Relaxed crystal structures

KAgZnAs4 (I-4m2), relaxed in r2SCAN+rVV10:
{"group": "I-4m2", "cell": {"a": 7.023, "c": 7.192}, "sites": [["K", "2a", 0, 0, 0], ["Zn", "2c", 0, 0.5, 0.25], ["Ag", "2d", 0, 0.5, 0.75], ["As", "8i", 0.2488, 0, 0.5032]]}

KAsBr6 (R-3), relaxed in r2SCAN+rVV10:
{"group": "R-3", "cell": {"a": 9.975, "c": 8.311}, "sites": [["K", "3b", 0, 0, 0.5], ["As", "3a", 0, 0, 0], ["Br", "18f", 0.1555, 0.2276, 0.1749]]}

Rb2KAs (Fm-3m), relaxed in r2SCAN+rVV10:
{"group": "Fm-3m", "cell": {"a": 8.303}, "sites": [["As", "4a", 0, 0, 0], ["K", "4b", 0.5, 0.5, 0.5], ["Rb", "8c", 0.25, 0.25, 0.25]]}

Cs5KAs2 (P4/mmm), relaxed in r2SCAN+rVV10:
{"group": "P4/mmm", "cell": {"a": 5.931, "c": 9.198}, "sites": [["As", "1a", 0, 0, 0], ["As", "1d", 0.5, 0.5, 0.5], ["K", "1c", 0.5, 0.5, 0], ["Cs", "1b", 0, 0, 0.5], ["Cs", "4i", 0, 0.5, 0.2474]]}

KCa4As3 (P4/mmm), relaxed in r2SCAN+rVV10:
{"group": "P4/mmm", "cell": {"a": 5.015, "c": 10.767}, "sites": [["K", "1a", 0, 0, 0], ["As", "1b", 0, 0, 0.5], ["As", "2h", 0.5, 0.5, 0.2075], ["Ca", "4i", 0, 0.5, 0.3327]]}
